Relaxed structures from a DFT study of interstitial H near the interface of amorphous Al2O3 on amorphous InGaZnO4

They can include metastable forms and reference structures, such as a clean host or a free molecule. Learned potentials proposed many of the starting structures, and made any amorphous part.

A periodic cell (Al52Ga20In20O158Zn20), relaxed in r2SCAN:
270
Lattice="11 0 0 0 11 0 0 0 25.6374" pbc="T T T"
O 0.285 9.974 0.247
O 7.554 9.435 0.289
In 2.337 3.887 0.494
Ga 7.924 3.697 0.637
O 5.588 7.132 0.561
Zn 6.896 0.222 0.658
Zn 3.589 0.549 0.713
O 6.06 3.147 1.113
O 8.905 5.233 1.083
O 3.624 5.421 1.094
In 9.415 9.121 1.149
In 10.879 6.165 1.179
In 3.518 7.575 1.186
O 1.338 7.757 1.151
O 3.111 2.251 1.608
Zn 10.761 2.955 1.632
O 3.314 9.815 1.577
O 0.342 1.05 1.743
O 8.906 2.593 1.761
Zn 1.445 9.684 1.858
O 5.648 0.312 2.189
O 0.825 4.471 2.186
Ga 5.813 2.091 2.562
O 9.658 7.5 2.581
O 8.815 10.565 2.605
Zn 8.384 5.769 2.925
Ga 10.393 0.351 3.149
O 4.328 7.766 3.122
O 6.479 5.756 3.152
Ga 2.884 2.054 3.414
O 0.404 9.742 3.513
In 4.334 9.918 3.461
Zn 8.805 2.849 3.692
O 1.142 6.743 3.706
O 7.112 1.98 3.879
O 4.63 2.719 3.859
Ga 1.365 4.891 3.948
Zn 5.092 4.744 3.962
Ga 10.785 7.955 4.008
O 2.923 0.368 4.094
O 1.659 3.013 4.335
O 9.314 4.572 4.291
Zn 2.965 7.13 4.363
In 6.129 7.406 4.391
In 7.552 10.924 4.391
O 3.25 5.18 4.515
O 6.099 9.48 4.451
O 10.085 1.471 4.569
Zn 1.647 10.182 5.013
O 3.028 8.867 5.188
O 7.989 7.046 5.266
Ga 5.75 2.396 5.512
Zn 0.114 2.925 5.637
O 6.191 4.194 5.599
O 10.777 8.123 5.809
O 8.903 10.128 5.764
O 0.862 4.883 5.851
In 8.277 5.082 6.002
O 6.695 0.946 6.108
O 5.057 6.828 6.153
In 2.811 4.007 6.299
O 4.132 2.278 6.539
Zn 0.362 6.493 6.747
In 8.803 8.269 6.794
O 0.958 10.734 6.754
In 9.905 0.537 6.872
In 3.943 8.309 7
Zn 2.745 0.893 7.087
O 1.491 2.523 7.147
O 9.73 2.641 7.095
Zn 5.641 5.366 7.376
O 4.224 10.396 7.391
O 9.531 6.255 7.465
O 1.844 7.609 7.627
O 7.451 4.489 7.843
Ga 0.884 9.205 7.828
In 6.399 10.852 7.824
O 7.054 8.842 7.904
O 3.964 4.484 7.993
O 8.429 0.434 8.431
In 8.046 2.597 8.535
Ga 4.354 2.71 8.507
O 10.179 8.942 8.502
O 6.03 1.926 8.66
In 0.251 3.093 8.758
O 3.283 1.189 9.096
Zn 8.594 5.54 9.055
O 4.216 8.327 9.131
O 10.896 1.076 9.332
O 5.893 6.092 9.282
O 1.953 9.738 9.333
Ga 3.864 10.219 9.28
Zn 2.252 7.592 9.608
O 9.471 3.845 9.667
In 6.309 8.117 9.693
Zn 1.584 0.528 9.987
O 1.667 3.91 10.017
O 5.618 10.472 9.988
Ga 9.991 7.947 10.082
O 8.323 7.088 10.239
Ga 4.672 5.263 10.34
In 9.34 0.22 10.415
O 4.508 3.396 10.379
O 0.477 6.956 10.417
Zn 5.966 1.473 10.59
O 7.912 1.754 10.681
O 3.172 6.367 10.783
Ga 2.844 2.986 11.178
O 9.735 9.38 11.277
O 2.111 1.37 11.611
In 1.206 5.337 11.608
In 9.162 3.051 11.695
O 3.396 9.331 11.797
O 5.406 5.902 12.025
Zn 7.488 6.347 11.97
Ga 4.21 7.488 11.968
O 5.91 8.435 11.97
Zn 5.069 10.325 12.211
O 5.134 1.246 12.289
O 10.977 3.662 12.288
O 10.063 1.016 12.472
O 8.097 4.635 12.455
O 2.803 4.173 12.563
Ga 0.871 1.239 12.932
Ga 9.795 8.92 13.067
O 8.297 7.763 13.241
Ga 2.287 9.119 13.276
Zn 4.339 4.849 13.412
O 0.537 8.273 13.398
O 3.232 7.351 13.496
O 0.58 5.607 13.644
Ga 5.926 2.012 13.706
O 7.789 2.187 13.768
Ga 6.679 8.453 13.779
O 1.477 10.742 13.84
O 5.864 3.821 14.036
O 6.266 10.208 14.047
Al 0.053 3.989 14.082
Al 7.724 4.071 14.079
O 0.806 2.38 14.333
O 9.498 9.981 14.533
Al 0.641 6.99 14.633
In 9.307 1.094 14.757
O 9.411 3.811 14.846
O 7.441 5.58 15.06
O 3.065 9.236 15.087
O 5.713 7.606 15.216
O 4.101 5.686 15.32
Al 3.618 7.51 15.304
O 5.329 1.444 15.399
O 10.191 7.259 15.584
Al 1.881 10.441 15.581
O 1.956 6.77 15.743
Al 6.192 10.921 15.662
O 3.041 3.368 15.78
Al 5.795 5.693 15.822
O 0.658 4.239 16.009
Al 2.437 5.03 16.042
Al 8.639 6.498 16.033
Al 9.795 9.003 16.003
Al 1.366 2.487 16.058
O 7.841 0.294 16.216
O 2.207 0.971 16.29
O 8.165 8.259 16.325
Al 4.572 2.754 16.397
O 0.421 9.687 16.36
O 10.492 1.864 16.488
Al 9.786 3.566 16.664
O 5.707 4.106 16.785
O 5.514 9.748 16.782
Al 6.493 8.215 16.916
O 8.05 2.813 17.217
O 8.929 5.155 17.187
O 3.943 7.661 17.26
O 6.638 6.388 17.365
Al 7.265 4.336 17.596
O 2.702 10.159 17.719
Al 7.893 1.153 17.763
O 2.499 5.192 17.815
Al 4.162 9.307 17.822
O 4.25 1.919 17.906
O 1.513 2.573 18.036
Al 2.596 1.034 18.127
Al 0.952 9.584 18.07
Al 2.7 6.867 18.28
O 10.304 3.516 18.494
O 1.344 7.939 18.522
O 6.468 0.534 18.624
Al 1.163 4.293 18.647
O 10.176 9.101 18.595
Al 10.869 1.794 18.654
O 6.747 8.5 18.692
O 0.844 0.207 18.836
O 9.301 0.834 18.777
O 0.127 5.736 18.921
Al 7.202 6.792 19.134
Al 9.46 5.043 19.216
O 7.461 4.716 19.312
O 8.937 6.82 19.338
Al 10.692 7.44 19.287
Al 5.081 1.502 19.433
O 4.537 9.332 19.61
Al 9.474 10.319 19.675
Al 6.375 9.958 19.762
O 3.285 0.89 19.885
O 3.444 6.743 19.887
O 1.938 4.214 20.312
O 5.929 6.374 20.309
O 5.931 2.779 20.422
O 0.462 1.933 20.461
O 7.974 10.181 20.505
Al 0.99 0.201 20.721
Al 6.121 4.597 20.701
Al 4.826 7.758 20.689
O 5.515 0.323 20.835
O 2.075 9.724 20.865
Al 3.743 10.476 20.921
O 9.771 4.686 20.961
Al 2.948 5.493 21.019
O 0.1 7.478 21.011
O 10.445 10.397 21.099
O 6.207 8.733 21.42
Al 1.352 3.006 21.484
O 4.387 4.619 21.627
Al 6.529 1.58 21.79
Al 0.066 5.779 21.849
Al 1.653 8.157 21.794
O 3.659 8.131 22.035
O 8.21 2.188 22.138
O 1.846 6.295 22.129
Al 7.577 9.589 22.122
Al 8.789 3.951 22.218
O 7.21 4.814 22.164
O 1.035 0.471 22.53
O 2.745 2.465 22.532
O 0.569 4.047 22.625
O 3.842 10.881 22.746
Al 4.167 3.424 22.915
Al 10.615 10.262 22.884
O 6.899 0.039 22.966
O 9.054 9.104 22.993
O 5.595 2.405 23.089
O 9.932 6.016 23.189
Al 2.49 0.86 23.321
O 0.753 8.858 23.3
Al 6.722 5.731 23.571
Al 4.137 7.819 23.679
Al 5.311 10.734 23.724
Al 8.75 1.754 23.834
O 5.037 6.267 23.782
Al 9.32 7.511 23.788
O 9.299 3.501 23.924
O 7.585 7.168 24.139
O 10.022 0.551 24.166
O 5.371 9.037 24.224
Al 10.961 4.08 24.256
O 4.156 3.652 24.714
O 2.816 8.012 24.783
Al 5.778 2.568 24.945
O 6.67 4.524 24.898
O 2.149 0.671 24.996
Al 1.031 8.412 25.049
O 5.163 0.798 25.143
O 7.536 1.887 25.125
O 0.891 5.222 25.209
Al 6.566 8.181 25.23
O 0.465 2.686 25.342
O 10.21 7.735 25.304
Al 0.427 0.815 25.517
Ga 5.072 5.364 25.624

A periodic cell (Al104Ga40HIn40O316Zn40, charge +1), relaxed in HSE06:
541
Lattice="11 11 0 -11 11 0 0 0 25.6374" pbc="T T T"
O -3.432 9.439 0.221
O 0.268 9.914 0.183
Ga -2.768 3.749 0.312
O 7.554 9.423 0.315
O 0.279 20.939 0.265
In 2.541 14.932 0.437
In 2.392 3.899 0.535
O 5.681 7.084 0.644
O -5.322 7.154 0.621
Zn 6.826 11.202 0.607
Ga -2.996 14.684 0.597
Zn -4.037 11.22 0.658
Zn -7.429 11.54 0.67
Zn 3.594 11.553 0.693
In -7.44 7.484 1.044
In -1.586 9.084 1.034
O -2.045 5.312 1.078
O 3.681 5.444 1.095
O 1.351 7.738 1.132
O -4.882 14.179 1.107
O -2.119 16.272 1.082
Ga 5.651 16.273 1.056
In -0.094 17.117 1.126
O 1.38 18.699 1.111
In -1.585 20.109 1.134
In -0.089 6.157 1.152
In 3.524 7.596 1.181
O 5.853 14.204 1.159
O 3.799 16.369 1.254
O -2.025 2.666 1.622
O -7.646 9.814 1.565
O 3.308 9.782 1.578
O -7.864 13.239 1.615
O 3.035 13.232 1.616
Zn -0.074 13.893 1.551
O 0.377 1.01 1.737
Zn -0.143 2.909 1.67
O 0.376 11.955 1.685
O -1.962 13.631 1.719
Zn -9.514 9.605 1.832
Zn 1.426 9.73 1.804
O 5.565 11.322 2.126
O 0.869 4.472 2.198
H 6.094 6.349 2.226
O 0.836 15.471 2.187
O -5.174 11.309 2.307
O -1.332 7.537 2.51
O -2.207 10.578 2.458
Ga -5.15 13.129 2.542
Ga 5.793 13.071 2.555
O -1.322 18.505 2.558
O 8.859 10.503 2.656
O -4.641 5.546 2.84
Zn -2.576 5.785 2.929
Zn -2.524 16.845 2.929
O -6.704 7.699 3.041
O 4.371 7.776 3.142
Ga -0.648 11.323 3.059
Ga 10.433 11.309 3.137
O -4.577 16.928 3.056
In -6.708 9.872 3.442
In 4.344 9.958 3.427
Ga 2.856 13.026 3.411
Ga -8.098 13.05 3.423
Zn -2.21 2.819 3.549
O 0.397 9.754 3.487
O 0.458 20.715 3.502
Zn -2.126 13.882 3.628
O 1.111 6.743 3.715
O 1.118 17.711 3.695
O 7.119 12.926 3.83
O -3.842 13.079 3.845
O -6.357 13.757 3.816
Ga -0.229 7.99 3.931
O 4.613 13.645 3.887
Ga 1.365 15.863 3.939
Ga 1.34 4.893 3.984
Zn 5.014 15.644 3.988
Zn -5.977 15.783 3.991
Ga -0.199 18.951 3.979
In -3.618 10.92 4.129
O 2.907 11.344 4.085
O -8.05 11.37 4.105
O -1.736 4.526 4.244
In -4.977 7.318 4.234
Zn 2.927 7.16 4.323
O -1.764 15.628 4.279
Zn 2.919 18.108 4.277
O 1.692 3.019 4.359
O -4.949 9.377 4.373
O 6.116 9.58 4.425
O 1.662 13.999 4.355
O -0.914 1.51 4.455
O 3.217 5.215 4.545
In 7.648 10.957 4.463
O -0.875 12.464 4.486
O 3.23 16.168 4.548
In 6.071 7.542 4.562
O -3.096 6.901 4.954
Zn -9.337 10.177 5.019
Zn 1.629 10.187 5.019
O -7.966 8.833 5.122
O 3.003 8.863 5.186
O -3.076 18.05 5.259
O -2.242 10.084 5.484
Ga -5.252 13.445 5.461
Ga 5.727 13.369 5.528
O 6.195 15.172 5.516
O -4.807 15.263 5.504
Zn 0.109 2.812 5.632
O -0.371 8.115 5.726
Zn 0.164 13.937 5.686
O 0.864 15.879 5.848
O -0.276 19.088 5.769
O 0.83 4.887 5.877
In -2.766 5.019 5.936
O 8.936 10.173 5.88
O -4.42 11.895 5.932
In -2.738 16.094 6.013
O -5.893 6.811 6.091
O 6.712 11.966 6.141
O 5.001 6.88 6.218
In 2.776 4.005 6.327
In 2.802 15.014 6.337
In -2.358 8.234 6.519
In -1.219 11.539 6.487
O -6.838 13.319 6.529
O 4.14 13.298 6.574
Zn 0.278 6.542 6.698
O 0.83 10.738 6.725
Zn 0.34 17.491 6.728
O -10.008 10.699 6.77
In -2.192 19.263 6.802
In -7.044 8.278 6.919
In 3.813 8.337 7.029
O -1.259 13.6 7.032
O -1.249 2.542 7.137
In 9.962 11.441 7.132
Zn -8.207 11.913 7.069
Zn 2.744 11.926 7.147
O 1.491 2.505 7.154
O 1.505 13.533 7.195
O -1.625 6.331 7.34
O -6.79 10.371 7.296
Zn -5.361 5.381 7.384
O 4.18 10.416 7.383
Zn -5.381 16.406 7.423
O -1.505 17.252 7.447
O 1.862 18.596 7.585
O 1.709 7.707 7.651
In -4.621 10.828 7.656
O -3.558 4.447 7.777
O -3.943 8.814 7.772
In 6.415 10.848 7.841
O -3.576 15.457 7.808
O 7.062 8.835 7.904
Ga 0.81 9.329 7.941
Ga 0.94 20.187 7.856
O 3.967 4.476 7.965
O 3.984 15.496 7.976
O -2.562 11.426 8.136
In -2.915 13.559 8.486
Ga -6.584 13.717 8.522
Ga 4.378 13.733 8.545
O -0.779 19.931 8.488
O 8.408 11.409 8.556
O -4.917 12.894 8.649
In 8.055 13.588 8.552
O -0.869 9.086 8.682
O 6.048 12.933 8.687
In 0.251 3.069 8.77
In 0.251 14.027 8.816
Zn -2.466 5.574 8.986
O -6.755 8.31 9.024
O 4.184 8.35 9.117
O -7.652 12.156 9.072
O 3.301 12.211 9.148
Zn -2.406 16.491 9.057
Ga -7.086 10.2 9.187
O -0.082 1.021 9.321
O -5.06 6.099 9.286
O 5.889 6.113 9.309
O -8.986 9.725 9.332
Ga 3.875 10.253 9.272
O 1.961 9.793 9.376
O -1.534 3.879 9.624
Zn 2.236 7.621 9.632
In -4.678 8.144 9.623
O -0.051 12.11 9.56
O -1.572 14.76 9.635
Zn 2.298 18.572 9.574
In 6.292 8.134 9.698
O -5.28 10.378 9.792
O 5.641 10.455 9.934
O 1.639 3.906 10.02
In -1.64 10.916 9.969
Zn -9.358 11.515 9.991
O 1.68 14.922 9.998
Ga -1 18.953 10.086
O -2.68 7.105 10.225
Ga -1.007 7.933 10.181
Zn 1.638 11.531 10.174
O -2.647 18.062 10.228
Ga 4.688 5.284 10.398
O 0.481 6.941 10.435
O -6.506 14.43 10.35
O 4.521 14.439 10.38
Ga 4.723 16.296 10.391
O 0.503 17.971 10.4
In 9.371 11.262 10.531
Zn -4.871 12.24 10.551
Zn 6.019 12.427 10.604
O -2.921 12.473 10.593
O 7.955 12.806 10.716
O 3.19 6.406 10.799
O 3.238 17.426 10.777
Ga 2.851 3.007 11.16
Ga 2.857 14.035 11.183
O -1.245 9.399 11.338
O -1.251 20.377 11.292
In 1.227 5.347 11.637
O -8.889 12.397 11.606
In 1.222 16.366 11.587
In -1.829 3.139 11.689
O 2.167 12.441 11.74
In -1.822 13.821 11.715
O -7.591 9.357 11.855
O 3.386 9.354 11.869
O -5.56 5.935 12.049
O 5.428 5.922 12.05
Zn -3.504 6.389 11.991
Ga -6.755 7.521 12.001
Ga 4.212 7.511 12.004
O -5.08 8.476 11.985
O 5.897 8.459 11.962
Zn -3.442 17.261 11.969
O -5.747 12.222 12.244
O -0.071 14.725 12.165
O -0.032 3.719 12.302
Zn 5.039 10.332 12.329
O 5.211 12.237 12.306
Zn -5.985 10.33 12.418
O -2.881 15.505 12.399
O -0.897 1.041 12.486
O 2.836 4.2 12.529
O -2.901 4.67 12.479
O 2.845 15.278 12.504
O -0.846 12.145 12.839
Ga 0.908 1.238 12.966
Ga -1.195 8.959 13.134
Ga 0.977 12.303 13.121
Ga -1.197 19.884 13.082
O -2.693 7.79 13.25
O -2.704 18.742 13.215
Ga -8.716 9.101 13.316
Zn 4.348 4.867 13.44
Ga 2.297 9.132 13.36
O 0.546 19.247 13.418
O 3.252 7.351 13.535
O 0.552 8.298 13.456
Zn 4.351 15.888 13.457
O 3.263 18.357 13.521
O 0.629 5.625 13.67
Ga -5.055 13.031 13.705
Ga 5.958 13.033 13.733
O 0.616 16.587 13.664
Ga 6.683 8.427 13.773
Ga -4.303 8.461 13.809
O -3.205 13.189 13.809
O 7.819 13.208 13.802
O -9.512 10.736 13.868
Al 0.003 14.988 13.912
O 1.551 10.774 13.951
O -5.12 14.835 14.032
O 5.882 14.834 14.037
Al 0.071 4.015 14.104
Al -3.26 4.096 14.103
O -4.752 10.207 14.093
O 6.268 10.18 14.071
Al -3.236 15.053 14.067
O 0.864 2.425 14.32
O 1.031 13.639 14.353
O 9.506 9.967 14.533
O -1.508 9.946 14.625
Al 0.66 6.998 14.678
Al 0.655 17.963 14.659
In -1.696 12.064 14.817
In 9.296 12.077 14.775
O -1.519 14.868 14.841
O -1.57 3.857 14.858
O -3.531 16.566 15.045
O -3.546 5.598 15.084
O -7.925 9.237 15.102
O 3.107 9.223 15.135
O -5.26 7.625 15.243
O 5.737 7.589 15.22
Al -7.362 7.518 15.335
Al 3.644 7.495 15.339
O 4.122 5.678 15.351
O 5.345 12.447 15.41
O -5.682 12.45 15.385
O 4.135 16.709 15.353
O -0.79 7.243 15.635
Al -9.104 10.434 15.62
O -0.809 18.243 15.579
Al 1.956 10.441 15.691
Al -4.811 10.94 15.698
Al 6.193 10.913 15.677
O 3.058 3.371 15.805
O 1.98 6.766 15.784
Al -5.173 16.663 15.819
O 1.976 17.766 15.756
Al -5.178 5.711 15.864
O 3.081 14.41 15.861
O 0.677 4.242 16.026
Al -1.19 19.982 16.001
Al 1.38 2.496 16.061
Al 2.452 5.025 16.076
Al -2.355 6.499 16.075
Al -1.17 8.98 16.086
Al 1.397 13.539 16.118
Al 2.488 16.06 16.125
Al -2.357 17.48 16.054
O -3.171 11.303 16.247
O 7.84 11.294 16.219
O 8.184 8.249 16.34
O -8.792 11.977 16.299
O 2.246 12.014 16.323
O -0.511 1.868 16.447
O -2.812 8.248 16.377
O 0.466 9.674 16.393
O -0.464 12.884 16.41
Al -6.417 13.747 16.418
Al 4.603 13.763 16.431
O 0.709 15.271 16.389
O 0.43 20.667 16.372
Al -1.209 3.565 16.667
Al -1.145 14.576 16.679
O 5.53 9.734 16.794
O -5.469 9.762 16.813
O -5.262 15.086 16.789
O 5.742 15.11 16.793
Al -4.489 8.227 16.95
Al 6.507 8.2 16.921
O -2.071 5.144 17.213
O -2.911 13.799 17.213
O 8.063 13.807 17.238
O -2.062 16.138 17.199
O -7.036 7.684 17.281
O 3.962 7.65 17.292
O -4.353 6.398 17.391
O -4.332 17.376 17.352
Al -3.722 4.326 17.63
Al -3.702 15.306 17.599
O -8.294 10.16 17.706
O 2.723 10.162 17.698
O 2.506 5.18 17.849
Al -6.822 9.326 17.844
Al 4.181 9.298 17.836
Al 7.903 12.146 17.767
Al -3.087 12.157 17.79
O -6.742 12.905 17.922
O 4.299 12.93 17.938
O 2.605 16.237 17.883
O 1.515 2.567 18.041
Al 0.972 9.581 18.1
Al -8.399 12.03 18.141
O 1.531 13.538 18.116
Al 0.965 20.573 18.086
Al 2.637 12.054 18.154
Al 2.704 6.858 18.296
Al 2.756 17.899 18.343
O -0.684 3.51 18.488
O -0.71 14.483 18.535
Al 1.143 15.329 18.497
O 1.36 7.94 18.556
O -0.82 9.088 18.568
O 6.49 11.52 18.634
O 1.376 18.943 18.559
O -0.804 20.087 18.603
Al -0.124 1.79 18.655
Al 1.154 4.282 18.659
O -4.246 8.501 18.723
O 6.733 8.476 18.703
O -4.511 11.551 18.655
Al -0.093 12.797 18.747
O -10.153 11.205 18.828
O -1.658 11.818 18.769
O 9.316 11.818 18.764
O 0.129 5.73 18.921
O 0.87 11.182 18.885
O 0.109 16.749 18.861
Al -3.791 17.769 19.131
Al -1.547 5.043 19.21
Al -3.791 6.788 19.157
Al -1.522 16.035 19.219
O -3.532 4.734 19.336
O -2.052 6.826 19.329
Al -0.306 7.43 19.281
O -3.543 15.707 19.314
Al -0.302 18.428 19.282
O -2.063 17.808 19.351
Al -5.922 12.483 19.46
Al 5.13 12.506 19.463
O -6.449 9.345 19.618
O 4.552 9.332 19.626
Al -1.509 10.304 19.667
Al 9.49 10.308 19.666
Al -4.617 9.964 19.789
Al 6.386 9.956 19.765
O 3.441 6.729 19.907
O -7.699 11.863 19.9
O 3.344 11.878 19.882
O 3.492 17.773 19.945
O 1.904 4.207 20.349
O 5.937 6.37 20.318
O 1.892 15.267 20.269
O 0.461 1.931 20.443
O -5.037 6.383 20.357
O -5.083 13.783 20.445
O 6.001 13.786 20.443
O 7.991 10.141 20.49
O -3.005 10.197 20.512
O 0.461 12.889 20.524
Al 4.837 7.749 20.691
Al -6.136 7.768 20.735
Al -10.021 11.214 20.711
Al -4.864 15.594 20.703
O -8.971 9.752 20.846
Al 0.997 11.158 20.758
Al 6.152 15.614 20.778
O -1.245 4.698 20.94
O 2.114 9.705 20.877
Al 3.775 10.484 20.921
O -5.467 11.325 20.862
O 5.571 11.337 20.864
Al 2.942 5.477 21.034
O 0.106 7.461 21.007
Al -7.267 10.42 20.957
O -1.193 15.683 20.961
Al 2.958 16.481 21.009
O 0.11 18.469 21.002
O -0.541 10.335 21.096
O -0.569 21.422 21.104
O -4.778 8.77 21.434
Al 1.375 14.035 21.424
Al 1.305 2.99 21.502
O 6.197 8.747 21.457
O 4.372 15.558 21.602
O 4.39 4.627 21.656
Al 0.034 5.766 21.8
Al 1.67 8.123 21.782
Al -4.459 12.588 21.79
Al 6.6 12.652 21.811
Al 0.107 16.781 21.843
Al 1.649 19.181 21.763
O 3.654 8.065 22.04
O -7.357 8.336 21.987
O 1.805 6.233 22.145
Al -3.405 9.607 22.127
Al 7.593 9.6 22.116
O -2.787 13.218 22.14
O 1.89 17.342 22.121
O 8.268 13.323 22.248
Al -2.175 14.977 22.224
O -3.766 15.824 22.159
O -3.819 4.84 22.295
Al -2.144 4.176 22.38
O 2.735 13.391 22.441
O -9.985 11.507 22.525
O 0.401 3.95 22.637
O 1.035 11.38 22.564
O -8.297 13.511 22.582
O 0.64 15.069 22.611
O 3.87 10.853 22.738
O -7.146 10.947 22.763
Al -0.38 10.192 22.88
Al -6.827 14.411 22.914
Al 4.142 14.355 22.881
Al -0.389 21.28 22.879
O -1.943 9.051 22.983
O 9.061 9.118 23
O -4.066 11.06 22.988
O 6.976 11.074 22.982
O -1.217 5.914 23.097
O -5.41 13.384 23.106
O 5.62 13.413 23.098
O -1.059 17.027 23.156
O 0.776 8.793 23.279
Al 2.499 11.823 23.303
Al -8.526 11.873 23.314
O 0.739 19.875 23.289
O -5.986 6.449 23.551
Al -6.875 7.91 23.611
Al -4.232 16.743 23.561
Al -4.444 5.75 23.689
Al 4.166 7.855 23.674
Al -5.67 10.796 23.735
Al 5.353 10.76 23.693
O 5.089 6.316 23.817
Al -1.733 7.441 23.759
Al -2.224 12.747 23.807
Al -1.647 18.518 23.764
Al 8.7 12.732 23.877
O -1.637 14.492 23.91
O -0.995 11.504 24.137
O -3.382 18.174 24.142
O -1.724 3.534 24.212
O -3.434 7.145 24.177
O 5.399 9.052 24.247
O 10.017 11.565 24.198
Al 0.058 14.985 24.239
Al 0.039 3.967 24.323
O -5.662 9.108 24.264
O 4.043 14.458 24.649
O -6.819 14.681 24.716
O 2.812 19.051 24.749
O 2.853 7.988 24.793
Al -5.169 13.593 24.944
O -4.31 15.519 24.867
Al 1.045 8.368 25.016
O -8.855 11.599 24.978
O 2.169 11.575 24.973
Al 5.697 13.626 24.982
Al 1.031 19.411 25.025
O -4.341 4.599 25.078
O 5.169 11.787 25.124
O -3.414 12.922 25.122
O 0.934 5.171 25.207
O -0.753 7.659 25.225
Al -4.455 8.194 25.188
Al 6.588 8.161 25.233
O -5.79 11.829 25.198
O 7.475 12.924 25.158
O 0.961 16.131 25.222
O 0.502 13.592 25.278
O -0.767 18.713 25.295
O 0.573 2.631 25.375
Al 0.44 11.756 25.443
Al 0.44 0.772 25.525
Ga 5.062 5.354 25.537
